Relaxed structures: LaAlO3/SrSn0.25Ti0.75O3 on NaTa0.75Nb0.25O3(001)

Each layer is strained to the substrate's lattice, and an alloy is one ordered cell. In a superlattice, the layers' middles were held while the interfaces relaxed.

Bulk LaAlO3, strained in its (001) plane, started from a⁻a⁻c⁻ tilts (LaAlO3), relaxed in r2SCAN:
{"group": "C2/c", "cell": {"a": 9.248, "b": 5.491, "c": 5.491, "beta": 126.41}, "sites": [["Al", "4c", 0.25, 0.25, 0], ["La", "4e", 0, 0.2495, 0.25], ["O", "4e", 0, 0.2055, 0.75], ["O", "8f", 0.2274, 0.499, 0.7264]]}

Bulk SrSn0.25Ti0.75O3, strained in its (001) plane, started from a⁻a⁻c⁻ tilts (SrSn0.25Ti0.75O3), relaxed in r2SCAN:
{"group": "P-1", "cell": {"a": 5.491, "b": 5.491, "c": 8.0, "alpha": 90.0, "beta": 90.01, "gamma": 90.0}, "sites": [["O", "2i", 0.0001, 0.999, 0.2566], ["O", "2i", 0.2091, 0.3035, 0.0004], ["O", "2i", 0.2311, 0.7309, 0.5005], ["O", "2i", 0.2691, 0.2311, 0.4996], ["O", "2i", 0.3035, 0.7909, 0.9995], ["O", "2i", 0.5, 0.5009, 0.252], ["Sn", "1a", 0, 0, 0], ["Sr", "2i", 0.0001, 0.5, 0.7427], ["Sr", "2i", 0.4999, 0.9999, 0.2573], ["Ti", "1b", 0, 0, 0.5], ["Ti", "1e", 0.5, 0.5, 0], ["Ti", "1h", 0.5, 0.5, 0.5]]}

A superlattice of the two layers (11 Al, 11 La, 72 O, 3 Sn, 13 Sr and 10 Ti atoms), relaxed in r2SCAN:
120
Lattice="5.491 0 0 0 5.491 0 -0.0001 0.0004 46.4675" pbc="T T T"
O 4.115 1.332 0.098
O 4.161 4.107 0.097
La 2.737 0 1.82
La 5.488 2.745 1.821
O 0.222 5.486 1.831
O 2.529 2.74 1.861
O 4.134 1.387 3.539
O 4.101 4.131 3.539
Al 2.749 2.743 3.724
Al 5.486 5.488 3.699
O 1.39 1.353 3.867
O 1.356 4.098 3.866
La 0.001 2.741 5.571
O 2.987 2.745 5.577
La 2.747 5.487 5.571
O 5.248 5.49 5.572
O 1.373 1.373 7.274
O 1.373 4.118 7.274
Al 0 0 7.442
Al 2.745 2.745 7.442
O 4.118 1.373 7.61
O 4.118 4.118 7.61
O 0.244 0 9.302
La 2.743 0 9.302
La 0.003 2.745 9.302
O 2.501 2.746 9.302
O 4.118 1.373 10.995
O 4.118 4.118 10.995
Al 0 0 11.163
Al 2.746 2.746 11.163
O 1.373 1.373 11.331
O 1.373 4.118 11.331
La 2.748 0 13.023
O 5.247 0 13.023
O 2.99 2.745 13.023
La 5.488 2.746 13.023
O 1.361 1.383 14.719
O 1.379 4.129 14.725
Al 5.483 0.003 14.878
Al 2.751 2.747 14.879
O 4.105 1.363 15.036
O 4.123 4.115 15.038
O 0.211 0.008 16.733
O 2.534 2.74 16.731
La 0.009 2.753 16.727
La 2.741 0.008 16.752
O 4.155 1.425 18.487
O 4.092 4.137 18.46
Al 0.01 0.008 18.582
Al 2.724 2.751 18.589
O 1.373 1.376 18.712
O 1.317 4.068 18.708
Sr 2.739 0.017 20.41
La 5.464 2.766 20.357
O 2.899 2.754 20.516
O 5.343 5.465 20.46
O 1.112 1.694 22.358
O 1.666 4.341 22.437
Sn 5.485 0.002 22.483
Ti 2.761 2.747 22.46
O 4.378 3.792 22.541
O 3.806 1.136 22.57
O 0.072 0.015 24.527
Sr 0.009 2.728 24.547
O 2.677 2.74 24.501
Sr 2.743 5.471 24.559
O 4.029 4.204 26.442
O 1.473 1.268 26.508
O 4.213 1.459 26.453
Ti 2.739 2.734 26.469
O 1.276 4.015 26.502
Ti 0.004 5.483 26.479
Sr 5.486 2.739 28.415
Sr 2.75 5.483 28.416
O 5.469 5.487 28.417
O 2.764 2.748 28.457
Sn 0 0 30.466
O 3.825 1.148 30.466
O 1.148 1.667 30.466
Ti 2.745 2.746 30.466
O 4.343 3.825 30.466
O 1.666 4.343 30.466
O 0 0 32.519
Sr 2.745 0 32.525
Sr 0 2.746 32.525
O 2.745 2.746 32.483
Ti 0 0 34.466
O 1.478 1.268 34.466
O 4.223 1.479 34.467
Ti 2.745 2.746 34.466
O 1.268 4.013 34.466
O 4.013 4.223 34.466
O 0 0 36.414
Sr 2.745 0 36.408
Sr 0 2.746 36.408
O 2.745 2.746 36.45
Ti 2.737 2.748 38.445
Sn 0.001 0 38.493
O 3.823 1.152 38.487
O 1.146 1.674 38.451
O 4.34 3.823 38.487
O 1.673 4.346 38.45
O 2.691 2.746 40.5
O 0.056 5.488 40.543
Sr 2.741 0.002 40.553
Sr 0 2.747 40.554
O 4.194 1.458 42.436
Ti 2.75 2.746 42.428
O 4.026 4.2 42.437
O 1.451 1.296 42.557
O 1.29 4.032 42.558
Ti 5.479 5.491 42.561
Sr 2.737 5.486 44.45
O 2.869 2.743 44.456
Sr 5.489 2.741 44.452
O 5.372 5.489 44.474
O 1.337 1.38 46.321
Ti 2.716 2.743 46.341
O 1.388 4.155 46.322
Al 0.007 5.488 46.391
